Relaxed structures from a DFT study of an O vacancy near the interface of amorphous SiO2 on amorphous InGaZnO4

They can include metastable forms and reference structures, such as a clean host or a free molecule. Learned potentials proposed many of the starting structures, and made any amorphous part.

A periodic cell (Ga20In20O149Si35Zn20, charge +2), relaxed in r2SCAN:
244
Lattice="11 0 0 0 11 0 0 0 26.3236" pbc="T T T"
O 6.854 4.476 0.037
Si 9.284 9.896 0.073
O 7.616 10.051 0.1
O 4.646 10.242 0.145
O 6.682 1.802 0.345
O 9.876 0.406 0.352
O 1.561 7.417 0.515
O 4.599 3.644 0.606
Zn 0.428 5.716 0.578
O 1.998 2.374 0.699
O 1.898 10.284 0.691
Ga 6.171 0.074 0.776
In 5.423 5.787 0.956
O 9.507 5.849 1.045
O 6.694 7.447 1.103
O 9.921 8.937 1.193
In 0.743 0.814 1.472
Zn 3.044 3.768 1.889
Ga 1.028 8.63 1.921
In 8.645 7.415 1.98
O 1.283 4.848 2.101
O 6.139 10.732 2.541
O 4.391 5.405 2.705
O 10.719 1.994 2.844
O 2.745 8.538 2.844
Zn 4.613 9.416 2.801
O 10.982 7.474 3.082
O 0.655 10.286 3.054
O 5.94 2.824 3.174
Ga 0.586 3.546 3.211
O 3.591 0.058 3.313
O 2.349 2.989 3.639
Zn 7.688 2.377 3.725
Zn 3.701 7.023 3.732
O 8.183 8.478 3.688
Ga 5.626 4.549 3.828
O 7.162 5.571 3.875
Zn 7.474 10.204 3.921
Zn 0.839 6.027 4.035
In 5.151 1.077 4.119
Ga 2.241 10.098 4.074
O 8.547 0.814 4.224
O 5.193 8.198 4.306
O 10.617 4.458 4.541
In 10.627 0.701 4.635
In 10 8.233 4.796
O 2.509 6.177 4.955
Zn 6.896 7.353 4.951
O 1.683 0.651 5.333
Ga 2.585 2.263 5.303
In 8.577 4.899 5.367
O 6.288 10.824 5.365
O 4.849 4.603 5.483
O 7.39 3.155 5.563
O 2.577 9.137 5.615
O 10.448 9.944 5.743
O 4.297 1.903 5.845
O 8.69 6.913 5.817
Zn 5.081 9.265 6.029
O 0.27 7.05 6.062
O 10.143 1.908 6.307
Ga 3.247 5.056 6.334
In 8.007 1.242 6.467
O 1.961 3.626 6.454
Ga 1.973 7.614 6.495
Zn 10.976 3.664 6.553
Ga 5.695 3.584 6.825
O 6.31 7.935 6.971
In 2.038 10.522 7.238
O 9.522 4.793 7.298
O 3.124 6.502 7.433
Ga 10.086 6.641 7.489
O 6.17 1.873 7.587
O 4.267 10.148 7.558
O 8.201 10.553 7.633
Ga 4.57 0.957 7.714
O 6.698 4.955 7.662
Zn 10.089 9.85 7.671
O 4.101 3.971 7.94
Ga 7.569 8.848 7.963
O 2.793 1.332 8.076
O 1.595 8.651 8.142
O 9.283 8.132 8.241
Zn 5.724 6.635 8.431
O 0.379 0.029 8.455
Zn 10.394 1.662 8.45
O 8.537 2.249 8.467
Ga 2.451 3.087 8.453
Ga 8.004 4.057 8.657
O 0.444 6.144 8.738
O 0.579 3.266 8.769
Ga 6.869 1.476 9.431
In 2.324 7.011 9.4
O 4.386 7.658 9.517
O 5.076 0.723 9.651
Ga 10.812 4.713 9.685
O 6.885 9.051 9.669
In 4.81 9.623 9.832
O 6.666 3.305 9.931
Zn 4.888 4.139 9.916
O 8.98 4.974 9.932
Zn 0.958 9.695 10.014
O 3.16 3.048 10.241
O 6.27 6.074 10.443
O 3.483 5.582 10.585
O 2.872 10.166 10.739
O 10.327 10.396 10.822
O 7.682 0.701 10.878
In 3.143 1.164 11.034
In 8.394 9.644 10.984
O 1.404 8.039 11.081
Ga 7.933 5.869 11.246
O 0.552 5.007 11.341
O 9.763 2.559 11.407
Ga 4.778 6.746 11.352
Zn 2.376 4.287 11.54
O 8.955 7.338 11.674
Ga 10.578 0.944 11.838
In 7.735 2.651 11.866
O 1.273 1.663 11.97
O 4.777 8.536 12.044
O 5.686 2.516 12.338
In 0.16 6.938 12.362
Zn 10.559 3.872 12.621
O 7.609 4.654 12.594
In 2.707 8.957 12.76
O 7.594 9.496 12.898
O 3.592 1.128 13.094
O 4.573 5.744 13.085
O 9.916 0.083 13.391
O 2.195 6.89 13.392
O 2.459 4.191 13.466
Si 5.105 1.556 13.55
O 10.222 5.536 13.642
Zn 8.52 7.897 13.594
Ga 5.762 9.213 13.56
O 5.923 0.151 13.664
O 10.418 8.424 13.679
O 1.367 10.21 13.734
Zn 7.902 0.215 13.819
In 5.964 4.248 13.923
Si 3.119 5.645 13.909
In 1.889 2.069 14.017
O 8.205 2.121 14.028
O 10.841 2.709 14.142
Si 10.835 9.923 14.129
O 6.619 7.744 14.402
O 4.073 9.214 14.52
O 5.113 2.558 14.79
Si 9.457 2.576 14.991
Si 9.754 5.484 15.193
O 8.647 6.681 15.415
O 9.084 4.058 15.54
O 3.426 5.661 15.494
O 6.364 5.306 15.572
Si 6.99 6.747 15.643
O 10.36 10.055 15.687
O 2.084 2.044 15.993
O 0.042 5.718 16.124
Si 4.038 9.694 16.091
O 9.708 1.567 16.224
O 5.374 10.582 16.281
O 2.725 10.532 16.487
O 7.886 10.773 16.454
Si 9.493 0.019 16.648
Si 3.587 5.121 17.022
Si 2.455 1.009 17.142
O 4.388 3.742 17.07
O 6.634 7.436 17.058
O 4.19 8.467 17.119
Si 6.502 0.179 17.249
O 6.308 1.778 17.395
O 2.085 4.955 17.631
Si 0.571 5.516 17.625
Si 4.955 2.52 17.93
Si 5.24 7.509 17.889
O 3.781 1.409 18.004
O 4.447 6.113 17.982
O 1.259 0.926 18.229
O 9.912 10.749 18.174
O 0.546 6.987 18.31
O 10.571 4.54 18.457
O 6.451 10.528 18.738
Si 10.902 0.702 19.04
O 10.045 2.058 19.267
O 5.709 8.075 19.348
O 5.344 3.073 19.415
O 2.575 8.116 19.623
Si 10.308 3.571 19.718
Si 1.136 7.376 19.744
Si 5.849 9.602 19.912
O 3.085 3.984 20.416
O 4.33 9.963 20.373
O 0.242 0.035 20.466
O 0.14 8.389 20.521
Si 4.667 3.832 20.644
O 1.341 6.035 20.621
O 0.604 3.522 20.673
O 9.064 4.102 20.652
O 5.224 5.343 20.86
Si 3.302 8.831 20.887
Si 1.745 4.553 21.084
Si 0.581 9.728 21.33
O 6.714 9.767 21.274
O 2.148 9.59 21.734
O 4 7.647 21.775
O 4.914 2.992 22.015
Si 4.964 6.386 22.062
Si 8.777 3.933 22.224
O 6.428 6.944 22.427
O 7.508 2.988 22.52
O 1.898 4.619 22.697
O 10.775 9.824 22.717
O 8.856 7.998 22.79
Si 6.697 10.338 22.8
O 6.034 0.81 22.91
Si 6.062 2.411 22.969
O 10.109 3.383 22.965
O 8.494 5.36 23.009
Si 7.818 6.838 23.181
O 8.272 10.558 23.202
O 4.349 5.52 23.328
Si 9.395 9.414 23.383
Si 2.909 4.989 23.88
O 5.993 9.355 23.859
O 5.758 2.886 24.508
Si 10.567 3.439 24.509
O 2.337 6.251 24.738
O 0.7 2.313 24.767
O 2.962 3.627 24.803
O 7.563 6.885 24.804
O 2.858 8.991 25.049
O 9.675 9.268 24.974
O 2.928 0.841 25.123
O 10.845 4.925 25.124
O 9.152 3.143 25.325
Si 2.209 2.307 25.398
In 8.667 5.253 25.607
In 6.153 8.382 25.602
Si 2.751 7.487 25.694
Si 3.078 10.387 25.882
Si 5.89 3.172 26.082
Zn 8.567 1.663 26.205
O 4.314 7.197 26.169

A periodic cell (Ga20In20O149Si35Zn20), relaxed in r2SCAN:
244
Lattice="11 0 0 0 11 0 0 0 26.3236" pbc="T T T"
O 6.805 4.487 0.002
Si 9.299 10.033 0.079
O 7.628 10.052 0.127
O 4.683 10.194 0.147
O 6.465 1.815 0.258
O 9.915 0.508 0.392
O 4.532 3.767 0.542
O 1.585 7.396 0.525
Zn 0.43 5.701 0.578
O 2.012 2.349 0.711
O 1.956 10.244 0.719
Ga 6.208 0.121 0.763
Zn 8.762 2.165 0.791
In 5.438 5.794 0.991
O 9.522 5.914 1.022
O 6.683 7.471 1.146
O 9.947 9.014 1.163
In 0.756 0.765 1.465
Zn 3.089 3.772 1.902
In 8.665 7.51 1.917
Ga 1.076 8.639 1.918
O 1.294 4.849 2.114
O 6.164 10.725 2.531
O 4.429 5.388 2.748
Zn 4.652 9.435 2.809
O 10.89 1.931 2.934
Zn 7.913 2.293 2.946
O 2.789 8.531 2.856
O 0.004 7.48 3.052
O 0.688 10.245 3.069
O 5.969 2.791 3.228
Ga 0.641 3.534 3.237
O 3.64 0.069 3.39
O 2.425 3.061 3.674
Zn 3.753 7.006 3.735
O 8.206 8.502 3.681
Ga 5.68 4.486 3.862
O 7.157 5.591 3.878
Zn 0.895 6.03 3.947
Zn 7.527 10.255 3.913
In 5.246 1.1 4.148
Ga 2.27 10.098 4.082
O 8.5 0.906 4.27
O 5.211 8.198 4.313
O 10.669 4.473 4.552
In 10.592 0.698 4.656
In 10.017 8.214 4.768
Zn 6.917 7.346 4.918
O 2.511 6.202 4.962
Ga 2.607 2.238 5.286
In 8.598 4.838 5.274
O 1.668 0.65 5.355
O 6.302 10.789 5.39
O 4.847 4.614 5.503
O 2.591 9.143 5.636
O 7.305 3.252 5.706
O 10.424 9.932 5.735
O 8.716 6.868 5.792
O 4.282 1.844 5.887
Zn 5.078 9.277 6.01
O 0.271 7.079 6.075
O 10.147 1.942 6.317
Ga 3.244 5.046 6.319
In 7.956 1.31 6.373
O 1.977 3.602 6.464
Zn 10.988 3.697 6.528
Ga 1.977 7.611 6.484
Ga 5.752 3.638 6.842
O 6.313 7.956 6.957
In 2.037 10.536 7.235
O 9.505 4.796 7.3
O 3.088 6.476 7.444
Ga 10.034 6.66 7.444
O 6.161 1.878 7.625
Zn 10.051 9.899 7.645
O 4.275 10.156 7.574
O 8.173 10.637 7.648
Ga 4.563 0.979 7.695
O 6.653 5.018 7.787
Ga 7.552 8.915 7.911
O 4.108 3.961 7.952
O 2.793 1.31 8.176
O 9.253 8.171 8.213
O 1.623 8.67 8.166
O 0.365 0.041 8.443
Zn 10.389 1.688 8.381
Ga 2.457 3.092 8.445
Zn 5.745 6.68 8.444
O 8.541 2.272 8.476
Ga 8.025 4.077 8.632
O 0.394 6.196 8.744
O 0.59 3.286 8.775
Ga 6.901 1.467 9.398
In 2.312 7.003 9.39
O 4.383 7.657 9.519
O 6.865 9.045 9.632
O 5.083 0.721 9.684
Ga 10.807 4.735 9.66
In 4.789 9.632 9.768
O 6.679 3.298 9.948
Zn 4.906 4.15 9.87
O 8.979 4.957 9.959
Zn 0.959 9.674 9.962
O 3.169 3.069 10.25
O 6.268 6.09 10.495
O 3.471 5.599 10.594
O 2.863 10.152 10.737
O 10.331 10.35 10.813
O 7.7 0.695 10.877
In 8.389 9.621 10.915
In 3.166 1.158 10.965
O 1.398 8.035 11.085
O 0.551 5.005 11.331
Ga 7.933 5.862 11.254
O 9.772 2.544 11.411
Ga 4.764 6.752 11.354
Zn 2.378 4.291 11.531
O 8.969 7.327 11.671
Ga 10.578 0.918 11.789
In 7.739 2.679 11.814
O 1.277 1.621 11.938
O 4.755 8.524 12.059
In 0.152 6.929 12.347
O 5.707 2.521 12.357
Zn 10.576 3.856 12.607
O 7.623 4.656 12.617
In 2.691 8.964 12.727
O 7.572 9.476 12.832
O 3.601 1.121 13.051
O 4.56 5.733 13.098
O 9.924 0.073 13.365
O 2.182 6.889 13.393
Si 5.104 1.545 13.54
O 2.441 4.184 13.465
Ga 5.75 9.21 13.544
O 10.232 5.519 13.641
Zn 8.516 7.909 13.569
O 5.922 0.14 13.659
Zn 7.904 0.225 13.65
O 10.414 8.414 13.682
O 1.365 10.203 13.757
In 5.954 4.229 13.904
Si 3.1 5.64 13.904
In 1.884 2.031 13.968
O 8.202 2.103 13.997
O 10.842 2.695 14.141
Si 10.826 9.916 14.122
O 6.636 7.769 14.412
O 4.063 9.219 14.521
O 5.096 2.538 14.789
Si 9.445 2.551 14.965
Si 9.742 5.455 15.179
O 8.644 6.656 15.411
O 9.059 4.032 15.516
O 6.34 5.31 15.547
O 3.39 5.673 15.496
Si 6.989 6.74 15.631
O 10.331 10.048 15.675
O 2.102 2.021 15.945
O 0.019 5.663 16.133
Si 4.031 9.69 16.088
O 9.681 1.554 16.213
O 5.358 10.591 16.287
O 2.716 10.515 16.512
O 7.873 10.746 16.52
Si 9.475 0.009 16.649
O 4.372 3.745 17.035
Si 3.57 5.124 17.014
Si 2.453 1.013 17.12
O 6.636 7.413 17.056
O 4.194 8.457 17.11
Si 6.481 0.181 17.263
O 6.3 1.786 17.387
O 2.075 4.945 17.639
Si 0.552 5.481 17.633
Si 4.945 2.533 17.906
Si 5.241 7.498 17.882
O 3.773 1.421 17.988
O 4.44 6.105 17.976
O 1.248 0.979 18.199
O 9.939 10.74 18.165
O 0.508 6.962 18.295
O 10.575 4.5 18.485
O 6.392 10.549 18.757
Si 10.915 0.701 19.033
O 10.032 2.034 19.299
O 5.707 8.072 19.336
O 5.326 3.109 19.379
O 2.548 8.033 19.632
Si 1.082 7.346 19.738
Si 10.319 3.542 19.762
Si 5.801 9.599 19.915
O 4.264 9.92 20.34
O 0.308 0.022 20.437
O 3.092 4.079 20.392
O 0.1 8.392 20.482
Si 4.665 3.848 20.631
O 1.221 6.004 20.621
O 0.638 3.462 20.686
O 9.104 4.095 20.707
O 5.284 5.329 20.884
Si 3.28 8.764 20.886
Si 1.73 4.554 21.091
Si 0.571 9.707 21.317
O 6.639 9.772 21.281
O 2.125 9.508 21.74
O 4.019 7.606 21.767
O 4.869 2.943 21.956
Si 4.989 6.356 22.097
Si 8.765 3.916 22.277
O 7.45 3.016 22.477
O 6.438 6.924 22.494
O 1.888 4.636 22.691
O 10.754 9.831 22.683
O 8.859 8.003 22.844
Si 6.677 10.352 22.811
O 6.005 0.822 22.932
Si 6.017 2.427 22.962
O 10.047 3.304 23.047
O 8.511 5.356 23.042
O 8.263 10.575 23.113
O 4.334 5.481 23.325
Si 7.835 6.835 23.253
Si 9.38 9.452 23.389
Si 2.895 4.956 23.895
O 6.019 9.35 23.875
O 5.668 3.001 24.438
Si 10.499 3.315 24.607
O 0.681 2.221 24.793
O 2.917 3.572 24.767
O 2.344 6.223 24.755
O 7.593 6.881 24.866
O 2.866 8.965 25.044
O 9.684 9.401 24.969
O 2.942 0.804 25.138
O 10.845 4.815 25.173
Si 2.193 2.259 25.411
O 9.109 3.03 25.438
In 8.659 5.171 25.658
Si 2.774 7.465 25.705
In 6.177 8.421 25.655
Si 3.12 10.35 25.896
Si 5.814 3.194 26.036
O 4.332 7.187 26.168

A periodic cell (Ga20In20O149Si35Zn20), relaxed in r2SCAN:
244
Lattice="11 0 0 0 11 0 0 0 26.3236" pbc="T T T"
O 4.815 10.32 0.016
Si 9.333 10.117 0.146
O 7.647 9.969 0.184
O 6.809 1.917 0.454
O 1.542 7.478 0.512
O 9.738 0.579 0.58
O 4.701 3.739 0.594
Zn 0.438 5.777 0.615
Ga 6.332 0.182 0.73
O 2.224 2.522 0.736
O 2.175 10.477 0.808
Zn 9.002 2.275 0.854
In 5.41 5.792 0.93
O 9.511 5.959 1.034
O 6.638 7.473 1.155
O 10.008 9.015 1.163
In 8.626 7.562 1.894
Ga 0.919 8.685 1.927
Zn 2.962 3.898 2.009
In 1.927 1.014 2.202
O 0.97 4.66 2.183
O 6.066 10.786 2.484
O 4.295 5.386 2.678
Zn 4.635 9.379 2.717
Ga 10.505 3.519 2.766
O 2.724 8.454 2.822
O 10.958 7.436 3.079
O 0.749 10.234 3.115
Zn 8.011 2.482 3.185
O 6.123 2.843 3.168
O 0.438 2.013 3.296
O 3.175 2.537 3.443
O 3.539 10.932 3.354
O 8.165 8.553 3.661
Ga 5.568 4.492 3.78
Zn 3.65 6.982 3.752
Zn 7.441 10.307 3.841
O 7.017 5.626 3.871
Zn 0.756 5.813 3.879
In 5.084 1.222 4.003
Ga 2.256 9.843 4.146
O 8.563 0.885 4.155
O 5.132 8.21 4.264
O 10.268 4.458 4.429
In 10.641 0.601 4.635
In 9.953 8.143 4.78
O 2.383 6.104 4.9
Zn 6.832 7.401 4.857
Ga 2.569 2.195 5.167
O 6.206 10.892 5.271
O 1.741 0.551 5.377
O 4.757 4.573 5.434
In 8.36 4.915 5.378
O 7.236 3.17 5.649
O 2.628 8.99 5.696
O 10.548 9.828 5.729
O 8.569 6.936 5.83
O 4.265 1.87 5.904
Zn 5.054 9.316 5.968
O 0.172 6.962 6.089
O 1.844 3.546 6.243
In 7.898 1.25 6.323
O 10.085 1.839 6.289
Zn 10.845 3.631 6.293
Ga 3.138 4.968 6.26
Ga 1.869 7.509 6.497
Ga 5.626 3.515 6.748
O 6.215 7.943 6.939
In 1.995 10.472 7.241
O 9.443 4.758 7.272
O 2.996 6.375 7.42
Ga 9.993 6.603 7.505
O 8.169 10.512 7.451
O 6.12 1.816 7.627
Zn 10.033 9.823 7.61
O 4.241 10.136 7.556
Ga 4.497 0.958 7.661
O 6.568 4.925 7.689
O 3.982 3.894 7.883
Ga 7.516 8.84 7.873
O 2.734 1.255 8.182
O 1.553 8.602 8.16
Zn 10.343 1.646 8.325
O 9.211 8.116 8.258
Ga 2.379 3.023 8.443
Zn 5.671 6.615 8.373
O 0.311 10.985 8.44
O 8.482 2.22 8.45
Ga 7.95 4.022 8.594
O 0.545 3.234 8.737
O 0.351 6.14 8.774
Ga 6.817 1.458 9.402
In 2.276 6.951 9.384
O 4.342 7.621 9.479
O 6.84 9.086 9.587
O 5.02 0.698 9.695
Ga 10.766 4.657 9.656
In 4.752 9.6 9.737
Zn 4.829 4.101 9.823
O 6.612 3.292 9.924
O 8.932 4.902 9.915
Zn 0.916 9.638 9.965
O 3.12 3.029 10.234
O 6.273 6.108 10.433
O 3.473 5.551 10.57
O 2.827 10.111 10.726
O 7.666 0.692 10.848
O 10.307 10.329 10.836
In 8.358 9.626 10.888
In 3.143 1.118 10.965
O 1.378 7.994 11.075
Ga 7.92 5.842 11.212
O 0.523 4.965 11.319
Ga 4.764 6.723 11.317
O 9.762 2.522 11.409
Zn 2.354 4.261 11.52
O 8.963 7.293 11.655
Ga 10.569 0.898 11.804
In 7.729 2.661 11.798
O 1.268 1.598 11.95
O 4.748 8.498 12.029
O 5.704 2.509 12.349
In 0.131 6.904 12.339
Zn 10.558 3.839 12.612
O 7.612 4.641 12.582
In 2.683 8.931 12.712
O 7.567 9.471 12.81
O 3.598 1.106 13.047
O 4.561 5.717 13.072
O 9.918 0.059 13.388
O 2.445 4.165 13.45
O 2.181 6.864 13.385
Si 5.101 1.533 13.533
Zn 8.504 7.894 13.539
Ga 5.746 9.196 13.513
O 5.924 0.13 13.647
Zn 7.903 0.207 13.687
O 10.243 5.502 13.652
O 10.398 8.395 13.683
O 1.362 10.167 13.745
In 5.954 4.215 13.889
Si 3.107 5.619 13.889
In 1.891 2.029 13.973
O 8.205 2.099 13.996
O 10.846 2.685 14.138
Si 10.825 9.893 14.128
O 6.633 7.751 14.383
O 4.069 9.216 14.5
O 5.09 2.529 14.781
Si 9.449 2.549 14.963
Si 9.747 5.454 15.19
O 8.642 6.651 15.402
O 9.068 4.028 15.522
O 6.344 5.299 15.53
O 3.409 5.633 15.481
Si 6.988 6.732 15.61
O 10.361 10.039 15.691
O 2.121 2.04 15.951
Si 4.043 9.699 16.066
O 9.704 1.556 16.211
O 0.011 5.676 16.157
O 5.372 10.598 16.266
O 2.733 10.533 16.486
O 7.89 10.76 16.466
Si 9.494 0.013 16.643
Si 3.585 5.112 17.01
O 6.633 7.414 17.029
Si 2.468 1.021 17.12
O 4.405 3.745 17.078
O 4.201 8.47 17.091
Si 6.505 0.184 17.233
O 6.313 1.784 17.392
O 2.087 4.935 17.63
Si 0.573 5.501 17.648
Si 4.965 2.523 17.942
Si 5.243 7.508 17.862
O 3.784 1.418 18.002
O 4.436 6.12 17.96
O 1.254 0.967 18.188
O 9.923 10.773 18.174
O 0.571 6.991 18.295
O 10.598 4.543 18.529
O 6.457 10.533 18.718
Si 10.924 0.717 19.037
O 10.076 2.069 19.322
O 5.725 8.077 19.313
O 5.362 3.069 19.428
O 2.611 8.097 19.615
Si 1.163 7.375 19.733
Si 10.352 3.576 19.801
Si 5.866 9.602 19.889
O 4.344 9.967 20.332
O 0.314 0.024 20.435
O 3.132 3.999 20.426
O 0.175 8.39 20.513
O 1.352 6.021 20.585
O 0.663 3.509 20.734
Si 4.712 3.839 20.673
O 9.135 4.122 20.752
O 5.275 5.352 20.868
Si 3.345 8.822 20.871
Si 1.797 4.569 21.106
O 6.734 9.759 21.237
Si 0.625 9.727 21.327
O 2.193 9.571 21.722
O 4.085 7.663 21.751
O 4.961 3.015 22.046
Si 5.052 6.408 22.071
Si 8.83 3.966 22.331
O 6.532 6.951 22.398
O 7.532 3.05 22.57
O 1.975 4.713 22.698
O 10.84 9.852 22.711
O 6.072 0.82 22.845
Si 6.759 10.355 22.762
O 8.941 8.056 22.907
Si 6.104 2.416 23.011
O 10.13 3.387 23.092
O 8.566 5.416 23.093
O 8.336 10.618 23.079
O 4.425 5.582 23.349
Si 7.875 6.907 23.252
Si 9.457 9.521 23.429
O 6.113 9.345 23.823
Si 2.967 5.082 23.902
O 5.794 2.83 24.551
Si 10.605 3.43 24.646
O 2.385 6.373 24.705
O 0.8 2.369 24.846
O 3.023 3.731 24.811
O 7.575 6.951 24.855
O 9.751 9.551 25.009
O 3.052 0.949 25.111
O 2.86 9.101 25.087
O 10.922 4.954 25.171
Si 2.315 2.392 25.442
O 9.224 3.146 25.49
In 8.726 5.281 25.6
Si 2.758 7.588 25.714
In 6.171 8.477 25.654
Si 3.205 10.501 25.886
Si 6.002 3.202 26.112
O 4.305 7.285 26.21
O 6.915 4.558 26.301

A periodic cell (Ga20In20O149Si35Zn20, charge +1, net moment 1 μB), relaxed in r2SCAN:
244
Lattice="11 0 0 0 11 0 0 0 26.3236" pbc="T T T"
Zn 8.689 1.792 0.042
O 6.914 4.495 0.001
O 4.725 10.257 0.042
O 7.6 9.926 0.138
Si 9.294 9.932 0.099
O 6.726 1.824 0.319
O 9.772 0.41 0.454
O 4.662 3.707 0.547
O 1.539 7.436 0.516
Zn 0.437 5.754 0.622
Ga 6.239 0.091 0.714
O 2.196 2.504 0.716
O 2.076 10.415 0.79
In 5.398 5.756 0.907
O 9.507 5.819 1.108
O 6.678 7.395 1.111
O 9.959 8.895 1.165
Ga 0.924 8.666 1.918
Zn 2.97 3.873 1.999
In 8.627 7.433 1.98
In 1.875 0.991 2.168
O 1.044 4.708 2.221
O 6.06 10.763 2.479
O 4.309 5.372 2.663
Zn 4.617 9.355 2.712
O 2.714 8.434 2.823
Ga 10.624 3.627 2.876
O 0.285 1.957 3.148
O 6.059 2.844 3.112
O 10.947 7.431 3.094
O 0.73 10.213 3.119
O 3.517 10.92 3.295
O 3.091 2.511 3.436
Zn 7.882 2.494 3.573
Zn 3.675 6.973 3.738
O 8.166 8.526 3.685
Ga 5.582 4.508 3.771
Zn 7.422 10.272 3.847
O 7.053 5.619 3.899
In 5.05 1.195 3.976
Zn 0.793 5.885 3.96
Ga 2.251 9.839 4.136
O 8.577 0.823 4.181
O 5.147 8.197 4.25
O 10.33 4.508 4.514
In 10.654 0.601 4.645
In 9.97 8.172 4.804
O 2.441 6.117 4.924
Zn 6.842 7.399 4.901
Ga 2.6 2.204 5.2
O 1.753 0.568 5.349
O 6.184 10.879 5.251
O 4.788 4.559 5.427
O 7.305 3.11 5.545
In 8.37 4.936 5.455
O 2.662 9.006 5.686
O 10.609 9.833 5.76
O 4.307 1.881 5.889
O 8.606 6.956 5.866
Zn 5.049 9.302 5.968
O 0.217 6.97 6.084
O 10.114 1.84 6.295
O 1.881 3.564 6.256
Ga 3.183 4.978 6.282
In 7.941 1.211 6.376
Zn 10.885 3.63 6.383
Ga 1.915 7.522 6.511
Ga 5.633 3.476 6.73
O 6.229 7.917 6.935
In 2.004 10.473 7.231
O 9.477 4.758 7.297
O 3.054 6.391 7.431
O 8.198 10.453 7.426
Ga 10.041 6.607 7.513
O 6.153 1.804 7.605
O 6.64 4.884 7.598
Zn 10.066 9.798 7.645
O 4.256 10.123 7.56
Ga 4.527 0.937 7.672
O 4.023 3.896 7.883
Ga 7.538 8.796 7.889
O 2.754 1.268 8.12
O 1.573 8.6 8.15
O 9.242 8.098 8.286
Zn 10.368 1.631 8.357
O 8.503 2.199 8.441
Ga 2.409 3.025 8.443
Zn 5.672 6.585 8.36
O 0.341 10.982 8.451
Ga 7.967 4.004 8.612
O 0.563 3.237 8.713
O 0.396 6.123 8.764
Ga 6.821 1.451 9.416
In 2.299 6.953 9.394
O 4.361 7.613 9.482
O 6.859 9.079 9.591
O 5.029 0.699 9.669
Ga 10.785 4.653 9.657
In 4.774 9.59 9.756
O 6.628 3.286 9.908
Zn 4.845 4.091 9.856
O 8.951 4.898 9.914
Zn 0.936 9.643 9.985
O 3.133 3.014 10.227
O 6.278 6.074 10.396
O 3.487 5.536 10.565
O 2.849 10.11 10.723
O 7.672 0.678 10.845
O 10.315 10.334 10.827
In 8.372 9.609 10.914
In 3.148 1.113 10.988
O 1.39 7.993 11.069
Ga 7.925 5.833 11.206
O 0.541 4.957 11.314
Ga 4.782 6.714 11.309
O 9.768 2.515 11.392
Zn 2.368 4.25 11.523
O 8.956 7.293 11.645
Ga 10.576 0.894 11.811
In 7.739 2.634 11.822
O 1.274 1.603 11.949
O 4.771 8.493 12.017
O 5.699 2.489 12.325
In 0.144 6.897 12.335
Zn 10.565 3.829 12.601
O 7.603 4.628 12.566
In 2.701 8.919 12.721
O 7.584 9.463 12.835
O 3.6 1.094 13.059
O 4.575 5.712 13.058
O 9.922 0.05 13.384
O 2.462 4.157 13.449
O 2.192 6.854 13.368
Si 5.109 1.522 13.524
Zn 8.514 7.874 13.548
Ga 5.76 9.183 13.517
O 5.931 0.119 13.641
O 10.228 5.494 13.625
Zn 7.909 0.187 13.748
O 10.41 8.386 13.666
O 1.369 10.163 13.726
In 5.96 4.213 13.89
Si 3.121 5.615 13.881
In 1.895 2.023 13.985
O 8.213 2.092 13.998
O 10.851 2.677 14.126
Si 10.835 9.883 14.117
O 6.631 7.728 14.378
O 4.077 9.194 14.49
O 5.108 2.523 14.767
Si 9.462 2.543 14.964
Si 9.757 5.45 15.173
O 8.651 6.646 15.39
O 9.087 4.024 15.52
O 6.361 5.282 15.535
O 3.429 5.643 15.468
Si 6.996 6.72 15.611
O 10.37 10.021 15.679
O 2.093 2.014 15.964
O 0.04 5.689 16.11
Si 4.049 9.673 16.059
O 9.717 1.54 16.201
O 5.382 10.566 16.255
O 7.895 10.749 16.434
O 2.74 10.51 16.47
Si 9.501 10.995 16.63
O 4.393 3.726 17.037
Si 3.595 5.107 16.995
O 6.646 7.405 17.029
Si 2.467 0.989 17.12
O 4.205 8.443 17.082
Si 6.511 0.165 17.219
O 6.316 1.765 17.361
O 2.095 4.942 17.61
Si 0.581 5.505 17.61
Si 4.966 2.51 17.901
Si 5.254 7.491 17.86
O 3.792 1.399 17.982
O 4.457 6.096 17.956
O 1.271 0.902 18.207
O 9.918 10.742 18.16
O 0.562 6.986 18.274
O 10.592 4.534 18.458
O 6.47 10.52 18.708
Si 10.916 0.688 19.026
O 10.077 2.054 19.261
O 5.724 8.069 19.312
O 5.367 3.078 19.376
O 2.594 8.115 19.585
Si 10.347 3.564 19.724
Si 1.158 7.372 19.71
Si 5.867 9.596 19.882
O 4.345 9.965 20.324
O 0.255 0.015 20.449
O 3.128 3.972 20.418
O 0.164 8.374 20.502
Si 4.715 3.835 20.624
O 1.373 6.019 20.561
O 0.655 3.507 20.662
O 9.12 4.101 20.668
O 5.257 5.353 20.827
Si 3.325 8.83 20.848
Si 1.786 4.555 21.07
O 6.729 9.758 21.239
Si 0.601 9.712 21.319
O 4.041 7.655 21.729
O 2.174 9.583 21.701
O 5.001 2.997 21.981
Si 5.008 6.398 22.032
Si 8.837 3.939 22.247
O 6.476 6.947 22.389
O 7.588 2.961 22.517
O 1.93 4.678 22.675
O 10.815 9.806 22.713
O 8.902 7.999 22.802
Si 6.735 10.327 22.772
O 6.069 0.801 22.878
Si 6.129 2.402 22.953
O 10.185 3.434 22.989
O 8.518 5.368 23.007
O 8.312 10.558 23.139
Si 7.848 6.85 23.181
O 4.385 5.552 23.302
Si 9.428 9.425 23.393
O 6.051 9.328 23.823
Si 2.942 5.036 23.866
O 5.809 2.892 24.474
Si 10.618 3.487 24.546
O 2.37 6.306 24.713
O 0.757 2.386 24.829
O 3.01 3.674 24.765
O 7.579 6.901 24.798
O 9.69 9.317 24.982
O 2.982 0.898 25.112
O 2.81 9.046 25.07
O 10.886 4.983 25.155
O 9.184 3.199 25.317
Si 2.278 2.363 25.421
In 8.703 5.292 25.62
In 6.166 8.399 25.613
Si 2.741 7.535 25.7
Si 3.125 10.444 25.878
Si 5.952 3.193 26.049
O 4.299 7.248 26.189
